Relaxed point defects in MgGeAl2P4 (Pmn21)

Each is one defect in a periodic cell, named by the atoms that it adds and removes. Nearby atoms may have rearranged, and its site needn't be the most stable one. Unless it was free, the lattice is the bulk crystal's, which may come from another functional.

Si in place of one P atom (Al16Ge8Mg8P31Si, charge +1), relaxed in r2SCAN:
64
Lattice="7.9052 6.7193 -6.4151 7.9052 -6.7193 -6.4151 -7.9052 6.7193 -6.4151" pbc="T T T"
P 7.888 5.492 -16.703
Mg 4.102 7.872 -16.11
Al 5.881 4.411 -16.026
Al 9.903 4.403 -16.044
P 7.908 1.342 -13.7
P 5.803 4.437 -13.66
P 10.008 4.437 -13.673
P 2.067 4.468 -13.684
P 2.083 11.173 -13.661
P 3.964 7.772 -13.559
P 3.955 1.047 -13.479
P 11.883 1.063 -13.465
Al 1.95 2.224 -12.959
Al 2.005 8.959 -12.857
Al 5.911 2.247 -12.82
Al 9.911 2.248 -12.818
Ge 3.942 5.533 -12.838
Mg 7.906 5.527 -12.81
Mg 0.016 5.664 -12.825
P -1.299 2.421 -10.569
Si 1.131 2.545 -10.649
P 3.941 -1.285 -10.498
P 11.875 -1.237 -10.476
P 6.053 2.291 -10.45
P 3.939 5.389 -10.496
P -1.944 8.967 -10.478
P 1.915 8.952 -10.477
P 9.823 2.272 -10.444
P 7.903 -1.04 -10.327
P 7.912 5.648 -10.305
P 0.002 5.799 -10.282
Al 5.955 -2.223 -9.626
Al 9.867 -2.202 -9.638
Mg 4.005 1.059 -9.65
Ge 7.932 1.177 -9.612
Al 5.946 4.497 -9.613
Al 9.872 4.479 -9.617
Al -1.894 4.559 -9.604
Al 1.904 4.607 -9.55
Mg 3.965 7.763 -9.604
Ge -0.019 8.002 -9.624
Ge 0.153 0.859 -9.364
P 7.902 -5.466 -7.391
P 7.904 1.311 -7.286
P 5.854 -2.242 -7.249
P -2.069 4.436 -7.246
P 2.086 4.461 -7.206
P 5.83 4.46 -7.242
P 3.93 1.058 -7.126
P -0.011 1.216 -7.116
Al 5.974 -4.475 -6.502
Mg -0.003 5.67 -6.451
Ge 3.961 -1.187 -6.427
Al -2.024 2.231 -6.396
Al 1.999 2.245 -6.387
Al 5.9 2.249 -6.439
Ge -3.948 5.524 -6.42
Ge 3.97 5.54 -6.391
Mg 7.914 5.636 -6.429
P 3.979 -1.351 -4.09
P -1.899 2.278 -4.036
P 1.895 2.281 -4.025
Ge -0.007 1.176 -3.278
Mg 3.935 1.029 -3.2

Si in place of one P atom (Al16Ge8Mg8P31Si, charge +3), loosely relaxed in r2SCAN:
64
Lattice="7.9052 6.7193 -6.4151 7.9052 -6.7193 -6.4151 -7.9052 6.7193 -6.4151" pbc="T T T"
P 7.88 5.61 -16.712
Al 5.931 4.428 -16.019
Al 9.854 4.537 -15.965
P 2.094 4.369 -13.686
P 2.051 11.197 -13.674
P 7.893 1.287 -13.63
P 5.829 4.43 -13.649
P 9.958 4.428 -13.629
P 3.949 1.029 -13.478
P 11.825 1.041 -13.467
P 3.939 7.753 -13.5
Al 1.976 2.177 -12.859
Ge 3.937 5.501 -12.903
Al 1.99 8.985 -12.915
Al 5.881 2.236 -12.812
Al 9.886 2.231 -12.784
Mg 7.883 5.618 -12.826
Si 1.615 6.721 -10.982
P 11.844 -1.36 -10.477
P 3.927 -1.345 -10.478
P -1.885 2.16 -10.463
P 1.805 2.172 -10.481
P 3.831 5.495 -10.512
P 1.924 8.984 -10.519
P 5.964 2.309 -10.444
P 9.754 2.28 -10.422
P -1.862 8.937 -10.441
P 7.867 -1.033 -10.266
P 7.836 5.685 -10.302
Al 9.833 -2.265 -9.642
Al 5.93 -2.232 -9.576
Mg 3.944 1.031 -9.632
Mg 11.793 1.002 -9.638
Ge 7.855 1.227 -9.632
Al 5.946 4.497 -9.552
Al 9.779 4.497 -9.619
Mg -3.951 7.817 -9.583
Ge -0.03 1.102 -9.546
Al -2.491 4.117 -9.467
Ge -0.006 7.91 -9.516
Mg 4.052 7.904 -9.539
Al 2.281 4.134 -9.439
P 7.876 -5.445 -7.274
P 7.867 1.363 -7.299
P 5.811 -2.278 -7.186
P -0.018 1.273 -7.245
P -2.111 4.418 -7.217
P 2.044 4.424 -7.176
P 5.785 4.433 -7.208
P 3.923 1.031 -7.092
Mg 7.949 -1.065 -6.763
Al 5.894 -4.505 -6.422
Ge 3.923 -1.196 -6.416
Al -2.006 2.198 -6.381
Al 1.975 2.185 -6.368
Al 5.862 2.217 -6.394
Ge -3.992 5.53 -6.393
Ge 3.938 5.532 -6.376
Mg -0.04 5.627 -6.394
Mg 7.872 5.622 -6.423
P 3.865 -1.262 -4.08
P 1.871 2.242 -4.011
P -1.841 2.301 -4.025
Ge -0.004 1.182 -3.183

Si in place of one P atom (Al16Ge8Mg8P31Si, charge +2, atomic moments summing to 0.4 μB), relaxed in r2SCAN:
64
Lattice="7.9052 6.7193 -6.4151 7.9052 -6.7193 -6.4151 -7.9052 6.7193 -6.4151" pbc="T T T"
P 7.905 5.729 -16.739
Al 5.948 4.58 -16.041
Al 9.863 4.583 -16.041
P 2.135 4.41 -13.651
P 5.868 4.389 -13.68
P 9.943 4.391 -13.68
P 2.081 11.167 -13.711
P 3.924 1.029 -13.524
P 11.885 1.028 -13.524
P 3.977 7.727 -13.54
Al 5.914 2.136 -12.909
Al 9.896 2.137 -12.909
Mg 7.905 5.624 -12.855
Al 2.049 8.978 -12.886
Al 1.982 2.223 -12.818
Ge 3.995 5.496 -12.835
P 3.949 -1.226 -10.48
P 11.862 -1.228 -10.481
P 6.047 2.285 -10.527
P 9.763 2.284 -10.526
P 3.967 5.455 -10.5
P -1.965 9.133 -10.528
P 1.968 9.136 -10.528
P -1.844 2.324 -10.446
P 1.843 2.323 -10.446
P 7.906 5.699 -10.321
P 7.905 -1.054 -10.155
Ge 0.003 8.162 -9.962
Mg 3.961 1.146 -9.661
Mg 11.849 1.145 -9.662
Al 5.964 4.495 -9.663
Al 9.847 4.495 -9.662
Al 5.884 -2.254 -9.613
Al 9.927 -2.254 -9.613
Ge -0.001 1.213 -9.588
Ge 7.905 1.24 -9.631
Mg 3.952 7.824 -9.64
Al -2.108 4.432 -9.488
Al 2.111 4.431 -9.491
Si 0.001 5.952 -9.286
P 0 7.777 -7.519
P 7.905 -5.435 -7.266
P -0.001 1.294 -7.267
P 7.905 1.384 -7.292
P 5.823 4.447 -7.296
P 5.77 -2.309 -7.236
Mg 7.905 -1.078 -7.129
P 3.927 1.009 -7.123
P -2.132 4.405 -7.139
P 2.129 4.405 -7.142
Al 5.856 2.258 -6.47
Mg 7.904 5.612 -6.451
Al 5.922 -4.496 -6.403
Ge 3.911 -1.223 -6.418
Al -2.001 2.175 -6.377
Al 1.998 2.174 -6.377
Ge -4.002 5.542 -6.388
Ge 4 5.541 -6.389
Mg -0.002 5.461 -6.249
P 3.939 -1.265 -4.083
P -1.869 2.27 -4.021
P 1.869 2.27 -4.021
Mg 3.954 1.104 -3.225
Ge 0.001 1.193 -3.177

Si in place of one P atom (Al40Ge20Mg20P79Si, charge -1), relaxed in r2SCAN:
160
Lattice="15.8104 0 0 7.9052 -6.7193 -12.8303 7.9052 13.4386 -6.4151" pbc="T T T"
P 13.934 2.27 -16.862
P 17.688 2.271 -16.862
P 21.838 2.274 -16.866
P 25.593 2.273 -16.864
P 19.757 5.429 -16.897
P 27.677 5.429 -16.896
P 15.812 5.669 -16.766
P 23.717 5.67 -16.712
Mg 19.762 1.087 -16.048
Mg 27.669 1.087 -16.047
Ge 15.81 1.19 -16.034
Ge 23.715 1.19 -16.039
Al 13.876 4.493 -16.043
Al 17.747 4.493 -16.042
Al 21.752 4.487 -16.036
Al 25.682 4.486 -16.034
Mg 19.738 7.817 -16.041
Mg 27.695 7.817 -16.041
Ge 15.81 7.906 -16.009
Ge 23.715 7.911 -16.035
P 9.98 -2.267 -13.67
P 13.732 -2.271 -13.658
P 17.886 -2.272 -13.656
P 21.637 -2.263 -13.671
P 15.809 1.298 -13.693
P 23.715 1.286 -13.696
P 13.727 4.435 -13.665
P 17.893 4.435 -13.662
P 21.64 4.442 -13.659
P 25.79 4.441 -13.656
Si 15.809 8.016 -13.667
P 23.714 8.016 -13.695
P 11.853 1.043 -13.508
P 19.765 1.044 -13.509
P 11.82 7.773 -13.503
P 19.798 7.772 -13.503
Al 9.904 -4.478 -12.843
Al 13.815 -4.485 -12.829
Al 17.805 -4.485 -12.828
Al 21.717 -4.476 -12.845
Ge 11.854 -1.192 -12.826
Ge 19.765 -1.191 -12.825
Mg 15.81 -1.082 -12.843
Mg 23.716 -1.094 -12.832
Al 13.809 2.237 -12.833
Al 17.811 2.237 -12.831
Al 21.724 2.232 -12.829
Al 25.707 2.232 -12.827
Ge 11.859 5.535 -12.839
Ge 19.763 5.535 -12.838
Mg 15.811 5.614 -12.82
Mg 23.715 5.635 -12.848
Al 13.791 8.945 -12.811
Al 17.829 8.945 -12.809
Al 21.733 8.958 -12.83
Al 25.697 8.957 -12.828
P 9.773 -4.459 -10.492
P 13.93 -4.455 -10.451
P 21.85 -4.459 -10.495
P 11.852 -1.3 -10.484
P 19.77 -1.299 -10.484
P 13.931 2.273 -10.454
P 17.688 2.272 -10.452
P 11.858 5.419 -10.492
P 19.763 5.419 -10.492
P 17.693 -4.455 -10.45
P 9.774 2.265 -10.448
P 21.845 2.265 -10.45
P 13.917 8.996 -10.424
P 17.704 8.997 -10.424
P 21.843 8.991 -10.449
P 25.589 8.99 -10.448
P 7.907 -1.069 -10.295
P 15.812 -1.05 -10.305
P 15.812 5.663 -10.277
P 23.716 5.671 -10.306
Al 9.866 -2.275 -9.611
Al 21.757 -2.274 -9.614
Al 13.851 -2.24 -9.625
Al 17.772 -2.241 -9.623
Mg 11.857 1.081 -9.637
Mg 19.763 1.082 -9.637
Ge 7.903 1.168 -9.615
Ge 15.808 1.191 -9.627
Al 9.865 4.48 -9.626
Al 13.854 4.485 -9.62
Al 17.768 4.484 -9.618
Al 21.756 4.48 -9.627
Mg 11.855 7.799 -9.632
Mg 19.766 7.8 -9.632
Ge 15.81 7.917 -9.63
Ge 23.715 7.91 -9.614
Al 9.87 11.205 -9.626
Al 13.847 11.201 -9.615
Al 17.777 11.201 -9.614
Al 21.753 11.205 -9.627
P 7.904 1.27 -7.271
P 15.809 1.306 -7.285
P 7.904 8.018 -7.272
P 15.81 8.033 -7.284
P 9.989 11.17 -7.251
P 21.632 11.171 -7.253
P 5.796 -2.281 -7.235
P 10.013 -2.281 -7.231
P 13.746 -2.264 -7.248
P 17.874 -2.266 -7.245
P 9.977 4.451 -7.246
P 13.733 4.466 -7.243
P 17.888 4.463 -7.24
P 21.642 4.451 -7.247
P 13.732 11.179 -7.236
P 17.889 11.178 -7.234
P 11.867 1.073 -7.098
P 19.751 1.073 -7.097
P 11.851 7.774 -7.092
P 19.768 7.774 -7.092
Ge 11.867 -1.171 -6.428
Ge 19.754 -1.171 -6.429
Mg 7.904 -1.14 -6.439
Mg 15.81 -1.075 -6.429
Al 5.914 2.235 -6.42
Al 9.896 2.236 -6.419
Al 13.819 2.256 -6.42
Al 17.8 2.253 -6.418
Ge 11.853 5.536 -6.414
Ge 19.768 5.536 -6.413
Mg 7.905 5.637 -6.425
Mg 15.811 5.657 -6.443
Al 9.898 8.964 -6.407
Al 13.817 8.963 -6.416
Al 17.804 8.962 -6.415
Al 21.724 8.964 -6.408
Ge 11.858 12.258 -6.407
Ge 19.765 12.259 -6.406
Mg 7.905 12.352 -6.448
Mg 15.811 12.358 -6.42
P 3.952 -1.291 -4.082
P 11.861 -1.291 -4.082
P 11.856 5.424 -4.074
P 19.766 5.425 -4.073
P 6.032 2.272 -4.042
P 9.777 2.272 -4.04
P 13.934 2.278 -4.044
P 17.686 2.277 -4.043
P 7.906 -1.056 -3.888
P 15.812 -1.046 -3.889
P 7.906 5.668 -3.885
P 15.811 5.674 -3.902
Mg 3.953 1.084 -3.233
Mg 11.857 1.084 -3.232
Ge 7.904 1.181 -3.208
Ge 15.809 1.195 -3.211
Al 5.946 4.48 -3.204
Al 9.866 4.479 -3.204
Al 13.854 4.49 -3.213
Al 17.768 4.488 -3.213
P 7.904 1.298 -0.866
P 15.809 1.299 -0.878
P 3.955 1.051 -0.698
P 11.852 1.051 -0.697

Si in place of one P atom (Al40Ge20Mg20P79Si, atomic moments summing to 0.4 μB), relaxed in r2SCAN:
160
Lattice="15.8104 0 0 7.9052 -6.7193 -12.8303 7.9052 13.4386 -6.4151" pbc="T T T"
P 13.933 2.268 -16.862
P 17.689 2.267 -16.861
P 21.84 2.267 -16.865
P 25.59 2.266 -16.863
P 19.764 5.426 -16.903
P 27.669 5.426 -16.903
P 15.812 5.657 -16.752
P 23.717 5.667 -16.716
Mg 19.765 1.079 -16.052
Mg 27.667 1.079 -16.052
Al 13.858 4.487 -16.052
Al 17.766 4.486 -16.051
Mg 19.754 7.81 -16.057
Mg 27.678 7.81 -16.058
Ge 15.81 7.907 -16.086
Ge 15.81 1.189 -16.035
Ge 23.714 1.18 -16.038
Al 21.757 4.48 -16.041
Al 25.676 4.479 -16.04
Ge 23.714 7.907 -16.041
P 9.987 -2.261 -13.674
P 13.737 -2.271 -13.661
P 17.883 -2.272 -13.66
P 21.633 -2.26 -13.677
P 15.81 1.305 -13.694
P 23.715 1.277 -13.696
P 21.646 4.431 -13.663
P 25.785 4.431 -13.662
P 13.726 4.468 -13.669
P 17.896 4.465 -13.668
P 23.716 8.006 -13.701
Si 15.809 8.125 -13.725
P 11.858 1.054 -13.513
P 19.762 1.052 -13.513
P 19.83 7.752 -13.515
P 27.602 7.753 -13.516
Al 9.911 -4.476 -12.864
Al 21.71 -4.475 -12.866
Al 13.818 -4.484 -12.835
Al 17.802 -4.484 -12.833
Ge 11.864 -1.188 -12.833
Ge 19.758 -1.189 -12.833
Mg 15.811 -1.08 -12.845
Mg 23.716 -1.101 -12.838
Al 13.816 2.247 -12.834
Al 17.806 2.245 -12.832
Al 21.727 2.224 -12.829
Al 25.704 2.224 -12.828
Ge 11.836 5.524 -12.828
Ge 19.786 5.524 -12.827
Mg 15.813 5.557 -12.776
Mg 23.716 5.629 -12.845
Al 13.716 8.915 -12.775
Al 17.906 8.91 -12.774
Al 21.751 8.958 -12.825
Al 25.682 8.957 -12.823
P 9.787 -4.457 -10.504
P 13.933 -4.452 -10.457
P 17.687 -4.453 -10.455
P 21.835 -4.457 -10.505
P 11.857 -1.298 -10.491
P 19.765 -1.298 -10.491
P 9.775 2.26 -10.451
P 13.934 2.271 -10.456
P 17.685 2.272 -10.455
P 21.845 2.26 -10.452
P 11.851 5.419 -10.488
P 19.771 5.419 -10.487
P 13.911 8.991 -10.408
P 17.711 8.992 -10.408
P 21.844 8.988 -10.448
P 25.587 8.988 -10.447
P 7.906 -1.07 -10.297
P 15.812 -1.051 -10.307
P 15.811 5.676 -10.271
P 23.716 5.667 -10.306
Al 9.869 -2.267 -9.63
Al 21.753 -2.266 -9.63
Al 13.852 -2.241 -9.629
Al 17.771 -2.241 -9.628
Mg 11.856 1.081 -9.64
Mg 19.764 1.081 -9.64
Ge 7.903 1.169 -9.615
Ge 15.809 1.186 -9.625
Al 9.859 4.472 -9.622
Al 13.842 4.479 -9.619
Al 17.78 4.478 -9.617
Al 21.763 4.472 -9.623
Mg 11.842 7.795 -9.617
Mg 19.78 7.795 -9.616
Ge 15.81 7.924 -9.614
Ge 23.714 7.905 -9.613
Al 9.866 11.201 -9.624
Al 13.847 11.207 -9.61
Al 17.777 11.207 -9.608
Al 21.757 11.201 -9.625
P 13.737 -2.273 -7.25
P 7.904 1.267 -7.274
P 15.81 1.3 -7.286
P 7.905 8.014 -7.273
P 15.81 8.017 -7.276
P 5.819 -2.313 -7.245
P 9.989 -2.318 -7.244
P 17.882 -2.274 -7.248
P 9.976 4.441 -7.246
P 13.726 4.448 -7.246
P 21.642 4.442 -7.247
P 17.892 4.451 -7.242
P 9.986 11.166 -7.247
P 13.734 11.172 -7.235
P 17.886 11.172 -7.232
P 21.633 11.167 -7.249
P 11.855 1.043 -7.101
P 19.762 1.045 -7.101
P 11.853 7.767 -7.086
P 19.767 7.767 -7.085
Mg 7.905 12.356 -6.454
Ge 11.856 -1.199 -6.422
Ge 19.764 -1.197 -6.422
Mg 7.905 -1.128 -6.432
Mg 15.81 -1.08 -6.434
Al 5.915 2.227 -6.419
Al 9.895 2.228 -6.417
Al 13.814 2.234 -6.42
Al 17.807 2.237 -6.418
Ge 11.85 5.527 -6.414
Ge 19.771 5.528 -6.412
Mg 7.905 5.632 -6.426
Mg 15.809 5.634 -6.437
Al 9.898 8.958 -6.408
Al 13.816 8.957 -6.413
Al 17.805 8.956 -6.41
Al 21.724 8.958 -6.409
Ge 11.859 12.254 -6.414
Ge 19.763 12.255 -6.414
Mg 15.81 12.358 -6.422
P 3.952 -1.3 -4.081
P 11.86 -1.299 -4.08
P 11.854 5.418 -4.076
P 19.768 5.419 -4.074
P 6.032 2.269 -4.042
P 9.777 2.269 -4.041
P 13.934 2.27 -4.045
P 17.685 2.27 -4.043
P 7.907 -1.059 -3.888
P 15.812 -1.053 -3.895
P 7.906 5.669 -3.887
P 15.811 5.666 -3.901
Mg 3.954 1.081 -3.237
Mg 11.855 1.082 -3.237
Ge 7.904 1.182 -3.21
Ge 15.809 1.186 -3.216
Al 5.949 4.478 -3.207
Al 9.863 4.478 -3.207
Al 13.852 4.484 -3.219
Al 17.77 4.483 -3.217
P 7.904 1.295 -0.87
P 15.81 1.304 -0.881
P 3.961 1.047 -0.702
P 11.847 1.047 -0.701
